Relaxed point defects in AgMgInSe3 (Cm)

Each is one defect in a periodic cell, named by the atoms that it adds and removes. Nearby atoms may have rearranged, and its site needn't be the most stable one. Unless it was free, the lattice is the bulk crystal's, which may come from another functional.

Se in place of one Ag atom (Ag7In8Mg8Se25, charge +1), relaxed in r2SCAN+rVV10:
48
Lattice="2.5963 8.4606 -5.456 2.5963 -8.4606 -5.456 -11.5097 0 -5.411" pbc="T T T"
In -5.517 2.106 -12.652
In -5.514 -2.106 -12.648
Se -6.203 -4.269 -11.339
Se -6.295 0.001 -11.293
Se -6.202 4.269 -11.342
Ag -8.815 -4.303 -10.955
Ag -8.813 4.298 -10.957
Ag -1.79 -2.116 -10.924
Ag -1.792 2.108 -10.929
Se 4.368 -0.006 -10.482
Se -2.514 -4.231 -9.56
Se -2.512 4.221 -9.558
Se -9.529 -2.224 -9.537
Se -2.499 -0.003 -9.546
Se -9.529 2.222 -9.535
Se 4.451 -2.222 -9.375
Se 4.447 2.213 -9.378
Mg 1.893 -2.092 -9.051
Mg 1.889 2.087 -9.052
Mg -4.981 -4.241 -9.043
Mg -4.964 0.003 -9.037
Mg -4.98 4.246 -9.046
Se -5.637 -6.387 -7.809
Se 1.349 -4.248 -7.799
Se -5.64 -2.122 -7.8
Se -5.637 2.127 -7.799
Se 1.35 4.243 -7.8
Se -5.635 6.389 -7.807
Se 1.335 -0.003 -7.729
In -1.21 -4.233 -7.381
In -8.176 -2.063 -7.368
In -8.173 2.066 -7.367
In -1.208 4.225 -7.38
In -1.23 -0.003 -7.343
Se -8.93 0.002 -5.972
Se -1.78 -6.363 -5.934
Se -1.793 -2.133 -5.896
Se -1.79 2.126 -5.894
Se -1.779 6.355 -5.933
Ag -4.41 -2.123 -5.474
Ag -4.408 2.109 -5.472
Ag 2.551 0 -5.372
Se -5.123 -0.006 -4.117
Mg -0.51 -2.154 -3.655
Mg -7.619 0.001 -3.748
Mg -0.509 2.147 -3.651
Se -1.211 -0.005 -2.431
In -3.781 -0.004 -1.966

Se in place of one Mg atom (Ag8In8Mg7Se25, charge +2), loosely relaxed in r2SCAN+rVV10:
48
Lattice="2.5963 8.4606 -5.456 2.5963 -8.4606 -5.456 -11.5097 0 -5.411" pbc="T T T"
In -5.699 -2.083 -12.803
In -5.701 2.076 -12.802
In 1.392 -0.004 -12.686
Se -6.272 -4.197 -11.329
Se -6.255 -0.004 -11.311
Se -6.271 4.191 -11.328
Ag -8.879 0 -10.935
Ag -1.801 -2.133 -10.805
Ag -1.798 2.136 -10.806
Se -2.528 -4.273 -9.515
Se -2.541 0.001 -9.503
Se -2.525 4.274 -9.512
Mg -5.002 -4.19 -9.081
Mg 2.066 -2.111 -9.062
Mg 2.064 2.11 -9.065
Mg -4.998 4.188 -9.082
Mg -5.017 -0.001 -9.031
Se 1.356 -4.209 -7.789
Se -5.693 -2.118 -7.76
Se 1.37 0 -7.813
Se -5.689 2.117 -7.757
Se 1.358 4.205 -7.786
Se -5.659 -6.285 -7.654
Se -5.656 6.286 -7.656
In -1.183 -4.202 -7.351
In -8.238 -2.219 -7.39
In -1.168 -0.003 -7.36
In -8.235 2.211 -7.388
In -1.182 4.198 -7.345
Se -8.892 -0.004 -5.977
Se -1.809 -6.318 -5.885
Se -1.81 -2.097 -5.883
Se -1.811 2.09 -5.881
Se -1.809 6.314 -5.881
Ag 2.601 -4.195 -5.481
Ag -4.399 -2.132 -5.479
Ag -4.4 2.125 -5.471
Ag 2.602 4.195 -5.476
Se 1.953 -6.341 -4.13
Se 1.911 -2.08 -4.1
Se -5.226 -0.005 -4.079
Se 1.912 2.078 -4.098
Se 1.955 6.344 -4.131
Mg -0.572 -2.146 -3.6
Se -7.631 -0.001 -3.622
Mg -0.571 2.141 -3.599
Se -1.299 -0.003 -2.38
Ag 0.006 0.003 -0.084

Se in place of one Mg atom (Ag8In8Mg7Se25, charge -2), loosely relaxed in r2SCAN+rVV10:
48
Lattice="2.5963 8.4606 -5.456 2.5963 -8.4606 -5.456 -11.5097 0 -5.411" pbc="T T T"
In -5.575 2.258 -12.791
In -5.923 -2.055 -12.692
Se -3.481 -2.708 -12.48
Se -6.47 -4.258 -11.284
Se -6.346 0.152 -11.31
Ag -1.812 2.045 -11.256
Se -6.243 4.377 -11.336
Ag -8.862 4.418 -10.9
Ag -1.707 -2.142 -10.484
Se -2.429 4.065 -9.65
Se 4.5 -1.919 -9.583
Se -9.564 -2.041 -9.494
Se -2.53 0.111 -9.525
Se 4.477 2.041 -9.494
Se -2.566 -4.374 -9.436
Mg 2.016 -2.092 -9.148
Mg -5.034 0.045 -9.074
Mg 2.017 2.1 -9.053
Mg -4.887 4.589 -9.091
Mg -5.111 -4.267 -9.045
Se -4.609 7.078 -8.488
Se -5.747 -6.456 -7.978
Se -5.698 2.26 -8.014
Se 1.342 -4.193 -7.816
Se -5.672 -2.086 -7.821
Se 1.319 -0.016 -7.794
Se 1.374 4.258 -7.825
In -8.235 2.176 -7.367
In -1.202 4.24 -7.441
In -1.204 -4.286 -7.314
In -8.227 -1.924 -7.293
In -1.233 0.014 -7.347
Se -1.812 6.349 -5.966
Se -1.75 -6.439 -5.905
Se -1.795 -2.127 -5.898
Se -1.775 2.159 -5.894
Se -8.577 0.147 -5.793
Ag -4.445 2.172 -5.736
Ag -11.165 0.128 -5.56
Ag 2.426 -4.274 -5.386
Ag -4.46 -2.146 -5.425
Ag 2.543 0.132 -5.44
Se -5.096 0.101 -4.285
Se 1.886 2.29 -4.123
Mg -0.529 -2.075 -3.628
Mg -0.564 2.122 -3.591
Se -1.22 0.005 -2.312
In -3.847 -0.026 -2.108

Se in place of one Mg atom (Ag8In8Mg7Se25, charge +1, atomic moments summing to 0.7 μB), loosely relaxed in r2SCAN+rVV10:
48
Lattice="2.5963 8.4606 -5.456 2.5963 -8.4606 -5.456 -11.5097 0 -5.411" pbc="T T T"
Se -2.105 0.002 -13.933
In -5.736 -2.121 -12.827
In -5.739 2.113 -12.827
Se -6.289 -4.246 -11.367
Se -6.253 -0.004 -11.35
Se -6.289 4.239 -11.367
Ag -8.87 0 -10.914
Ag -1.824 -2.164 -10.817
Ag -1.822 2.166 -10.822
Se -2.541 -4.301 -9.51
Se -2.533 0.002 -9.538
Se -2.542 4.3 -9.509
Mg -5.031 -4.168 -9.125
Mg 2.027 -2.11 -9.069
Mg -5.017 -0.001 -9.067
Mg 2.024 2.108 -9.069
Mg -5.032 4.166 -9.122
Se 1.347 -4.224 -7.802
Se -5.728 -2.1 -7.812
Se 1.354 -0.001 -7.801
Se -5.727 2.096 -7.809
Se 1.347 4.222 -7.8
Se -5.732 -6.168 -7.651
Se -5.73 6.168 -7.649
In -8.282 -2.078 -7.35
In -1.19 -0.002 -7.375
In -1.194 -4.23 -7.35
In -8.282 2.067 -7.348
In -1.194 4.228 -7.349
Se -1.822 -6.349 -5.896
Se -1.812 -2.106 -5.899
Se -1.811 2.103 -5.898
Se -1.822 6.346 -5.894
Se -8.794 -0.005 -5.817
Ag -4.422 -2.147 -5.556
Ag -4.422 2.141 -5.553
Ag 2.603 -4.232 -5.479
Ag -11.377 0.001 -5.499
Ag 2.604 4.228 -5.475
Se 1.9 -6.374 -4.147
Se 1.916 -2.106 -4.117
Se -5.097 -0.002 -4.089
Se 1.916 2.103 -4.115
Se 1.903 6.373 -4.147
Mg -0.558 -2.135 -3.623
Mg -0.558 2.131 -3.623
Se -1.216 -0.002 -2.361
In -3.731 -0.002 -1.834

Se in place of one Mg atom (Ag8In8Mg7Se25, charge -1, atomic moments summing to 0.7 μB), loosely relaxed in r2SCAN+rVV10:
48
Lattice="2.5963 8.4606 -5.456 2.5963 -8.4606 -5.456 -11.5097 0 -5.411" pbc="T T T"
Se -6.965 -1.967 -14.947
In -5.561 2.222 -12.827
In -5.87 -2.053 -12.651
Se -3.334 -2.666 -12.556
Se -6.263 4.329 -11.386
Se -6.363 -4.252 -11.277
Se -6.305 0.136 -11.298
Ag -1.859 2.155 -11.182
Ag -8.869 4.382 -10.887
Ag -1.686 -2.111 -10.499
Se -2.443 4.186 -9.599
Se -2.515 0.134 -9.53
Se 4.492 2.074 -9.524
Se -2.561 -4.331 -9.444
Mg -4.938 4.448 -9.152
Mg 2.042 -2.09 -9.123
Mg -5.008 0.013 -9.056
Mg 2.033 2.115 -9.053
Mg -5.085 -4.27 -8.982
Se -5.015 7.128 -8.894
Se -5.717 -6.463 -7.948
Se -5.664 2.206 -7.944
Se 1.354 -4.2 -7.822
Se -5.666 -2.091 -7.775
Se 1.344 -0.005 -7.799
Se 1.369 4.252 -7.803
In -8.238 -1.974 -7.354
In -1.204 0.013 -7.358
In -8.208 2.187 -7.398
In -1.194 4.215 -7.396
In -1.187 -4.27 -7.314
Se -1.782 -6.393 -5.885
Se -1.788 -2.114 -5.901
Se -8.675 0.126 -5.896
Se -1.805 2.126 -5.879
Se -1.802 6.354 -5.95
Ag -4.463 2.151 -5.613
Ag -11.256 0.1 -5.519
Ag 2.579 0.109 -5.461
Ag 2.522 -4.266 -5.442
Ag -4.407 -2.03 -5.399
Se 1.938 -2.066 -4.128
Se -5.228 0.095 -4.134
Se 1.899 2.252 -4.128
Mg -0.533 -2.092 -3.623
Mg -0.558 2.117 -3.592
Se -1.235 0 -2.321
In -3.826 0.006 -2.024

Se in place of one In atom (Ag8In7Mg8Se25, charge +1), relaxed in r2SCAN+rVV10:
48
Lattice="2.5963 8.4606 -5.456 2.5963 -8.4606 -5.456 -11.5097 0 -5.411" pbc="T T T"
Mg -2.39 0 -14.447
In -5.648 -2.098 -12.818
In -5.651 2.093 -12.816
Se -6.256 -4.197 -11.332
Se -6.253 -0.003 -11.332
Se -6.255 4.194 -11.33
Ag -1.843 -2.149 -10.915
Ag -8.869 -0.001 -10.921
Ag -1.846 2.144 -10.911
Ag -8.863 4.188 -10.855
Ag -8.862 -4.183 -10.845
Se -2.545 -0.004 -9.553
Se -2.564 -4.248 -9.516
Se -2.56 4.244 -9.516
Mg 2.056 -2.126 -9.065
Mg 2.058 2.11 -9.069
Mg -5.051 -4.198 -9.034
Mg -5.023 -0.002 -9.047
Mg -5.047 4.195 -9.033
Se -5.686 -6.334 -7.782
Se 1.353 -4.206 -7.752
Se 1.371 -0.006 -7.815
Se 1.353 4.192 -7.76
Se -5.684 6.333 -7.784
Se -5.714 -2.089 -7.73
Se -5.714 2.086 -7.732
In -1.2 -4.187 -7.37
In -1.177 -0.006 -7.412
In -1.199 4.178 -7.365
In -8.275 -2.122 -7.307
In -8.276 2.12 -7.312
Se -1.856 -6.23 -5.857
Se -1.802 -2.082 -5.906
Se -1.801 2.07 -5.906
Se -1.853 6.214 -5.851
Se -8.839 0 -5.82
Ag -4.407 -2.148 -5.458
Ag -4.405 2.149 -5.462
Se 1.936 -6.342 -4.124
Se 1.895 -2.07 -4.061
Se 1.896 2.072 -4.068
Se 1.934 6.339 -4.123
Se -4.924 0.002 -3.961
Mg -0.583 -2.206 -3.636
Mg -0.581 2.197 -3.637
Se -1.273 -0.003 -2.398
Se -3.738 -0.002 -1.891
Ag 0.009 -0.002 -0.075

Ag in place of one Se atom (Ag9In8Mg8Se23, charge +1), loosely relaxed in r2SCAN+rVV10:
48
Lattice="2.5963 8.4606 -5.456 2.5963 -8.4606 -5.456 -11.5097 0 -5.411" pbc="T T T"
Mg -2.692 0 -14.078
In -5.742 -2.14 -12.813
In -5.74 2.138 -12.81
Se -6.269 -0.001 -11.353
Se -6.298 -4.222 -11.283
Se -6.293 4.221 -11.28
Ag -8.887 0 -10.911
Ag 4.376 0.005 -10.873
Ag -1.701 -2.174 -10.815
Ag -1.702 2.175 -10.816
Se -2.536 -4.287 -9.486
Se -2.493 0 -9.537
Se -2.533 4.288 -9.484
Se -9.556 -2.049 -9.394
Se -9.555 2.048 -9.393
Mg 1.986 -2.07 -9.228
Mg 1.984 2.072 -9.227
Mg -4.975 0.001 -9.1
Mg -5.013 -4.221 -9.035
Mg -5.009 4.22 -9.031
Se 1.355 -4.164 -7.867
Se 1.358 4.164 -7.864
Se 1.415 0 -7.831
Se -5.622 -2.079 -7.731
Se -5.619 2.079 -7.727
Se -5.745 -6.229 -7.624
Se -5.745 6.229 -7.622
In -1.129 0.001 -7.391
In -1.168 -4.285 -7.319
In -8.189 -2.154 -7.265
In -8.187 2.153 -7.264
In -1.165 4.287 -7.317
Se -1.796 -6.489 -6.091
Se -1.796 6.491 -6.091
Se -1.668 -2.108 -5.881
Se -1.666 2.108 -5.88
Se -8.363 -0.001 -5.699
Ag 2.562 -4.075 -5.544
Ag -4.219 -2.319 -5.546
Ag -4.217 2.313 -5.537
Ag 2.567 4.075 -5.54
Ag -5.766 -0.004 -4.904
Se 1.912 -6.233 -4.154
Se 1.913 6.238 -4.159
Mg -0.537 -2.106 -3.526
Mg -0.536 2.105 -3.524
In -4.158 0.002 -2.642
Se -1.489 -0.001 -2.469

Ag in place of one Se atom (Ag9In8Mg8Se23, charge +3), loosely relaxed in r2SCAN+rVV10:
48
Lattice="2.5963 8.4606 -5.456 2.5963 -8.4606 -5.456 -11.5097 0 -5.411" pbc="T T T"
Mg -2.934 -0.001 -14.339
In -5.664 -2.131 -12.78
In -5.661 2.128 -12.779
In 1.97 0.001 -11.987
Se -6.268 -0.001 -11.375
Se -6.269 -4.217 -11.294
Se -6.267 4.214 -11.294
Se 0.763 -2.14 -11.236
Se 0.763 2.141 -11.233
Ag 5.116 -0.002 -10.906
Ag -8.851 -4.189 -10.777
Ag -8.849 4.188 -10.779
Ag -1.886 -2.239 -10.748
Ag -1.888 2.242 -10.747
Se -2.491 0.001 -9.56
Se -2.505 -4.414 -9.452
Se -2.508 4.418 -9.453
Mg -4.964 -0.001 -9.192
Mg -4.985 -4.288 -9.06
Mg -4.987 4.287 -9.057
Mg 2.06 -2.192 -8.951
Mg 2.063 2.195 -8.95
Se -5.803 -2.089 -7.902
Se -5.803 2.086 -7.9
Se 1.376 0.002 -7.846
Se -5.669 -6.3 -7.662
Se 1.407 -4.276 -7.683
Se 1.408 4.28 -7.683
Se -5.672 6.298 -7.661
In -8.399 -2.221 -7.394
In -1.156 0.001 -7.4
In -8.399 2.217 -7.395
In -1.12 -4.266 -7.309
In -1.12 4.266 -7.312
Ag -6.077 -0.003 -6.113
Se -1.798 -2.107 -5.931
Se -8.777 -0.001 -5.883
Se -1.799 2.11 -5.932
Ag -4.364 -2.408 -5.819
Ag -4.366 2.408 -5.815
Ag 2.653 -0.001 -5.586
Se 1.863 -2.043 -4.153
Se 1.863 2.043 -4.153
Se 1.936 -6.33 -4.084
Se 1.932 6.328 -4.085
Mg -0.598 2.194 -3.65
Mg -0.599 -2.187 -3.649
Se -1.122 0.003 -2.425

Ag in place of one Se atom (Ag9In8Mg8Se23, charge -1), loosely relaxed in r2SCAN+rVV10:
48
Lattice="2.5963 8.4606 -5.456 2.5963 -8.4606 -5.456 -11.5097 0 -5.411" pbc="T T T"
Ag -6.421 -0.001 -16.079
In -5.561 -2.117 -12.826
In -5.557 2.115 -12.828
Se -6.139 -4.265 -11.368
Se -6.284 0.001 -11.418
Se -6.139 4.26 -11.369
Se 0.864 -2.07 -11.302
Se 0.866 2.077 -11.297
Ag -8.749 -4.262 -11.022
Ag -8.75 4.262 -11.021
Ag -1.753 -2.239 -10.884
Ag -1.753 2.237 -10.884
Se -2.48 0 -9.592
Se -2.427 -4.467 -9.508
Se -2.428 4.467 -9.509
Mg -4.976 0 -9.211
Mg -4.918 -4.311 -9.07
Mg -4.919 4.308 -9.068
Mg 2.006 -2.126 -9.015
Mg 2.009 2.13 -9.01
Se -5.69 -2.126 -7.927
Se -5.688 2.123 -7.921
Se -5.595 -6.433 -7.802
Se 1.309 -4.254 -7.797
Se 1.285 0.001 -7.768
Se 1.308 4.259 -7.796
Se -5.599 6.428 -7.801
In -8.273 -2.121 -7.481
In -8.273 2.116 -7.481
In -1.285 0.002 -7.319
In -1.24 -4.226 -7.219
In -1.241 4.229 -7.22
Ag -6.127 -0.006 -6.214
Se -9.033 -0.002 -6.036
Se -2.019 -2.079 -5.864
Se -2.019 2.082 -5.864
Ag 2.587 -0.002 -5.46
Ag -4.808 -1.371 -4.311
Ag -4.803 1.372 -4.32
Se 1.883 -2.196 -4.214
Se 1.884 2.194 -4.215
Se 1.914 -6.236 -4.048
Se 1.913 6.235 -4.047
Mg -7.41 -0.004 -3.843
Mg -0.605 -2.075 -3.649
Mg -0.605 2.079 -3.649
In -3.64 0.008 -2.183
Se -0.967 0.003 -2.229

Ag in place of one Se atom (Ag9In8Mg8Se23, charge -3), relaxed in r2SCAN+rVV10:
48
Lattice="2.5963 8.4606 -5.456 2.5963 -8.4606 -5.456 -11.5097 0 -5.411" pbc="T T T"
Ag -6.388 -0.002 -16.161
Mg -2.403 0.004 -14.456
In -5.554 1.965 -12.353
In -5.539 -1.955 -12.343
Ag -7.282 0 -11.846
Se -6.14 -4.341 -11.269
Se -6.141 4.348 -11.268
Se 0.893 -2.085 -11.22
Se 0.889 2.083 -11.222
Ag -8.759 -4.323 -11.056
Ag -8.761 4.339 -11.055
Ag -1.78 -2.104 -10.85
Ag -1.785 2.096 -10.848
Se -3.071 -0.005 -9.949
Mg -5.534 0.004 -9.727
Se -2.484 -4.295 -9.496
Se -2.479 4.293 -9.498
Se -9.331 -6.242 -9.356
Se -9.329 6.249 -9.346
Mg -4.985 -4.204 -8.996
Mg 2.312 -2.054 -8.954
Mg 2.312 2.055 -8.956
Mg -4.98 4.206 -8.998
In -1.056 0.004 -8.119
Se -5.726 -1.973 -7.928
Se -5.721 1.977 -7.927
Se -5.619 -6.308 -7.767
Se 1.333 -4.2 -7.835
Se 1.333 4.199 -7.834
Se -5.612 6.313 -7.772
Se 1.826 0 -7.512
In -1.215 -4.207 -7.261
In -8.221 -2.088 -7.286
In -8.217 2.096 -7.289
In -1.215 4.207 -7.261
Se -1.767 -2.034 -5.974
Se -1.764 2.035 -5.972
Se -8.883 0.005 -5.849
Ag -4.39 -2.084 -5.606
Ag -4.387 2.085 -5.599
Ag 1.976 0 -4.777
Se -5.095 0.001 -4.058
Se 1.86 -2.372 -4.005
Se 1.865 2.376 -4.01
Mg -0.664 -2.134 -3.664
Mg -0.658 2.133 -3.662
Se -1.217 -0.001 -2.299
In -3.791 -0.001 -1.86

Ag in place of one Se atom (Ag9In8Mg8Se23, charge +2, atomic moments summing to 0.5 μB), loosely relaxed in r2SCAN+rVV10:
48
Lattice="2.5963 8.4606 -5.456 2.5963 -8.4606 -5.456 -11.5097 0 -5.411" pbc="T T T"
In -5.611 -2.092 -12.832
In -5.606 2.086 -12.831
In 1.995 -0.002 -11.97
Se -6.263 -0.002 -11.382
Se -6.215 -4.196 -11.338
Se -6.21 4.192 -11.339
Se 0.763 -2.143 -11.238
Se 0.763 2.138 -11.235
Ag 4.971 -0.002 -10.977
Ag -8.788 -4.199 -10.81
Ag -1.91 -2.185 -10.827
Ag -1.909 2.189 -10.832
Ag -8.782 4.202 -10.811
Se -2.536 -4.333 -9.476
Se -2.534 0.003 -9.545
Se -2.529 4.337 -9.477
Mg -5.014 -0.007 -9.147
Mg -5.026 -4.244 -9.037
Mg -5.019 4.241 -9.039
Mg 2.043 -2.202 -8.939
Mg 2.05 2.194 -8.94
Se -5.635 -6.358 -7.756
Se -5.797 -2.071 -7.827
Se 1.35 -0.003 -7.837
Se -5.803 2.065 -7.837
Se -5.639 6.349 -7.753
Se 1.373 -4.286 -7.677
Se 1.382 4.282 -7.681
In -8.385 -2.142 -7.356
In -1.191 -0.002 -7.389
In -8.392 2.14 -7.356
In -1.17 -4.258 -7.331
In -1.159 4.256 -7.335
Se -1.83 -2.116 -5.925
Se -8.966 -0.002 -5.864
Se -1.822 2.116 -5.928
Ag -6.046 0.023 -5.804
Ag -4.421 -2.225 -5.609
Ag 2.644 0.004 -5.566
Ag -4.409 2.262 -5.635
Se 1.912 -6.322 -4.1
Se 1.892 -2.074 -4.147
Se 1.886 2.079 -4.148
Se 1.906 6.318 -4.1
Mg -0.572 -2.215 -3.677
Mg -0.578 2.212 -3.672
Mg -7.622 -0.007 -3.592
Se -1.186 -0.003 -2.537

Ag in place of one Mg atom (Ag9In8Mg7Se24, charge -1), relaxed in r2SCAN+rVV10:
48
Lattice="2.5963 8.4606 -5.456 2.5963 -8.4606 -5.456 -11.5097 0 -5.411" pbc="T T T"
In -5.619 -2.149 -12.773
In -5.616 2.143 -12.777
Se -6.267 -4.27 -11.319
Se -6.246 -0.002 -11.334
Se -6.268 4.261 -11.32
Ag -8.881 -4.266 -10.902
Ag -1.832 -2.12 -10.888
Ag -8.864 0 -10.883
Ag -1.84 2.146 -10.902
Ag -8.886 4.27 -10.901
Se -2.546 -4.24 -9.508
Se 4.514 -2.102 -9.516
Se -2.534 0.011 -9.517
Se 4.509 2.108 -9.516
Se -2.552 4.252 -9.509
Mg 2.036 -2.113 -9.061
Mg 2.032 2.114 -9.061
Mg -5.039 -4.254 -9.027
Mg -5.025 -0.008 -9.047
Mg -5.045 4.233 -9.027
Ag -5.042 8.431 -9.032
Se 1.351 -4.24 -7.807
Se -5.704 -2.116 -7.78
Se 1.351 0 -7.787
Se -5.704 2.099 -7.775
Se 1.347 4.24 -7.806
Se -5.699 -6.314 -7.729
Se -5.701 6.283 -7.711
In -1.202 -4.258 -7.354
In -1.204 -0.001 -7.355
In -1.208 4.255 -7.356
In -8.264 -2.081 -7.342
In -8.264 2.073 -7.34
Se -1.797 -6.366 -5.884
Se -1.778 -2.129 -5.895
Se -8.886 -0.005 -5.898
Se -1.781 2.127 -5.894
Se -1.795 6.365 -5.884
Ag -4.403 -2.106 -5.469
Ag -4.406 2.111 -5.457
Ag -11.473 0.006 -5.427
Se 1.924 -2.137 -4.119
Se -5.101 -0.001 -4.109
Se 1.927 2.137 -4.118
Mg -0.547 -2.103 -3.609
Mg -0.545 2.104 -3.61
Se -1.229 0.001 -2.332
In -3.804 -0.002 -1.963

Ag in place of one In atom (Ag9In7Mg8Se24, charge -2), relaxed in r2SCAN+rVV10:
48
Lattice="2.5963 8.4606 -5.456 2.5963 -8.4606 -5.456 -11.5097 0 -5.411" pbc="T T T"
In -5.657 -2.119 -12.791
In -5.659 2.114 -12.79
Se -6.238 -4.258 -11.324
Se -6.261 -0.003 -11.305
Se -6.24 4.252 -11.323
Ag -8.875 -4.296 -10.901
Ag -1.773 -2.14 -10.885
Ag -1.791 2.15 -10.895
Ag -8.879 4.298 -10.899
Se -2.522 -4.247 -9.498
Se 4.488 -2.078 -9.517
Se -2.532 0.002 -9.517
Se 4.486 2.082 -9.516
Se -2.527 4.249 -9.495
Mg 1.97 -2.159 -9.087
Mg 1.969 2.146 -9.087
Mg -4.989 -4.28 -9.039
Mg -4.999 -0.004 -9.029
Mg -4.994 4.275 -9.035
Se -5.706 -6.377 -7.758
Se 1.35 -4.267 -7.785
Se -5.698 -2.146 -7.814
Se 1.349 -0.006 -7.8
Se -5.698 2.138 -7.814
Se 1.348 4.253 -7.785
Se -5.703 6.369 -7.749
In -8.246 -2.101 -7.362
In -8.245 2.092 -7.359
In -1.216 -4.311 -7.288
In -1.206 -0.004 -7.332
In -1.218 4.299 -7.286
Se -1.808 -6.349 -5.862
Se -1.792 -2.123 -5.89
Se -8.855 -0.005 -5.88
Se -1.793 2.113 -5.888
Se -1.796 6.344 -5.866
Ag -4.436 -2.07 -5.464
Ag 2.603 0 -5.471
Ag -4.442 2.067 -5.459
Se 1.933 -2.159 -4.117
Se -5.13 -0.004 -4.096
Se 1.936 2.157 -4.116
Mg -0.566 -2.061 -3.58
Mg -7.527 -0.007 -3.627
Mg -0.561 2.048 -3.582
Se -1.212 -0.005 -2.36
Ag -3.788 0.005 -1.889
Ag 0.008 0.006 -0.088

Ag in place of one In atom (Ag9In7Mg8Se24, charge -1, atomic moments summing to 0.7 μB), relaxed in r2SCAN+rVV10:
48
Lattice="2.5963 8.4606 -5.456 2.5963 -8.4606 -5.456 -11.5097 0 -5.411" pbc="T T T"
In -5.653 -2.114 -12.803
In -5.651 2.108 -12.803
Se -6.236 -4.246 -11.331
Se 0.785 -2.123 -11.302
Se -6.267 -0.003 -11.322
Se 0.791 2.124 -11.292
Se -6.236 4.238 -11.329
Ag -8.867 -4.287 -10.895
Ag -1.79 -2.164 -10.868
Ag -8.904 -0.003 -10.871
Ag -1.788 2.156 -10.874
Ag -8.867 4.29 -10.893
Se -2.511 -4.307 -9.498
Se 4.501 -2.081 -9.533
Se -2.54 -0.002 -9.532
Se 4.502 2.083 -9.532
Se -2.511 4.298 -9.504
Mg 1.994 -2.146 -9.072
Mg -5.015 -0.006 -9.054
Mg 1.998 2.144 -9.063
Mg -5.003 -4.274 -9.045
Mg -5.002 4.26 -9.043
Se -5.687 -6.372 -7.753
Se 1.363 -4.26 -7.785
Se -5.701 -2.135 -7.81
Se 1.357 -0.003 -7.791
Se -5.699 2.121 -7.804
Se 1.361 4.258 -7.782
Se -5.689 6.356 -7.749
In -8.261 -2.108 -7.362
In -1.193 -0.003 -7.357
In -8.26 2.101 -7.362
In -1.184 -4.308 -7.279
In -1.188 4.306 -7.284
Se -1.796 -2.118 -5.905
Se -8.868 -0.003 -5.888
Se -1.792 2.115 -5.907
Ag -4.443 -2.059 -5.472
Ag -4.435 2.058 -5.469
Se 1.923 -2.155 -4.116
Se -5.104 -0.003 -4.069
Se 1.928 2.152 -4.118
Mg -0.572 -2.056 -3.584
Mg -7.563 -0.011 -3.627
Mg -0.567 2.054 -3.585
Se -1.264 0.001 -2.368
Ag -3.844 0.006 -1.837
Ag -0.008 0.002 -0.105

Mg in place of one Se atom (Ag8In8Mg9Se23, charge +2), relaxed in r2SCAN+rVV10:
48
Lattice="2.5963 8.4606 -5.456 2.5963 -8.4606 -5.456 -11.5097 0 -5.411" pbc="T T T"
Mg -3.101 -0.001 -14.108
Se -3.174 -2.235 -13.043
Se -3.171 2.235 -13.046
In -5.785 -2.177 -12.778
In -5.782 2.175 -12.777
Se -6.285 0 -11.354
Se -6.318 -4.218 -11.199
Se -6.315 4.214 -11.196
Ag -1.64 -2.133 -10.832
Ag 4.38 0.005 -10.848
Ag -1.643 2.13 -10.831
Se -2.531 -4.212 -9.466
Se -2.483 -0.002 -9.519
Se -2.535 4.209 -9.463
Se -9.538 -2.059 -9.405
Se -9.529 2.06 -9.402
Mg 1.964 -2.051 -9.271
Mg 1.967 2.058 -9.263
Mg -4.96 0.005 -9.156
Mg -4.986 -4.221 -8.969
Mg -4.989 4.219 -8.96
Se 1.357 -4.141 -7.89
Se 1.356 4.146 -7.883
Se 1.418 0.001 -7.836
Se -5.606 -2.019 -7.609
Se -5.595 2.017 -7.59
In -1.113 0.005 -7.38
In -1.151 -4.288 -7.295
In -8.235 -2.227 -7.261
In -8.225 2.221 -7.258
In -1.153 4.298 -7.293
Se -1.774 -6.529 -6.155
Se -1.776 6.543 -6.164
Se -1.638 -2.1 -5.858
Se -1.64 2.108 -5.858
Se -8.327 -0.004 -5.721
Mg -5.703 -0.014 -5.665
Ag 2.522 -4.101 -5.562
Ag 2.525 4.104 -5.557
Ag 2.612 0 -5.509
Ag -4.144 -2.344 -5.368
Ag -4.146 2.294 -5.32
Se 1.91 -6.232 -4.139
Se 1.908 6.239 -4.141
Mg -0.52 -2.108 -3.494
Mg -0.512 2.112 -3.497
In -4.096 0.018 -2.826
Se -1.441 0.004 -2.446

Mg in place of one Se atom (Ag8In8Mg9Se23, charge +4), loosely relaxed in r2SCAN+rVV10:
48
Lattice="2.5963 8.4606 -5.456 2.5963 -8.4606 -5.456 -11.5097 0 -5.411" pbc="T T T"
Ag -6.369 -0.017 -15.579
In -5.524 -2.222 -12.88
In -5.525 2.198 -12.871
In 0.458 0.009 -12.432
Se -6.239 -0.015 -11.616
Se -6.096 -4.191 -11.24
Se -6.101 4.166 -11.232
Ag -8.654 -4.018 -10.94
Ag -1.714 -1.757 -10.901
Ag -1.68 1.769 -10.908
Ag -8.659 3.963 -10.929
Ag -8.71 -0.027 -10.79
Se -9.507 -6.099 -9.557
Se -2.537 -3.956 -9.557
Se -2.525 3.954 -9.553
Se -9.514 6.065 -9.561
Se -9.45 -2.07 -9.393
Se -9.462 2.02 -9.389
Mg -5.283 -0.015 -9.34
Se -2.64 0.013 -9.146
Mg 2.174 -2.112 -8.966
Mg 2.175 2.158 -8.955
Mg -4.966 -4.168 -8.9
Mg -4.957 4.144 -8.899
Se -5.553 -6.368 -7.731
Se 1.34 -4.147 -7.656
Se 1.61 0.02 -7.724
Se -5.655 1.948 -7.651
Se 1.349 4.199 -7.653
Se -5.55 6.347 -7.739
Se -5.655 -1.973 -7.648
In -1.235 -4.148 -7.412
In -1.226 4.176 -7.408
In -0.845 0.011 -7.264
In -8.256 -2.106 -7.14
In -8.254 2.08 -7.145
Mg -3.962 -0.009 -6.683
Se -1.684 -6.235 -5.796
Se -1.83 -2.021 -5.816
Se -9.09 -0.012 -5.813
Se -1.808 2.051 -5.811
Se -1.711 6.254 -5.791
Ag -4.511 -2.287 -5.17
Ag -4.459 2.314 -5.207
Se -5.141 0.021 -4.036
Mg -0.352 -2.536 -3.77
Mg -0.341 2.593 -3.763
Mg -7.715 -0.008 -3.681
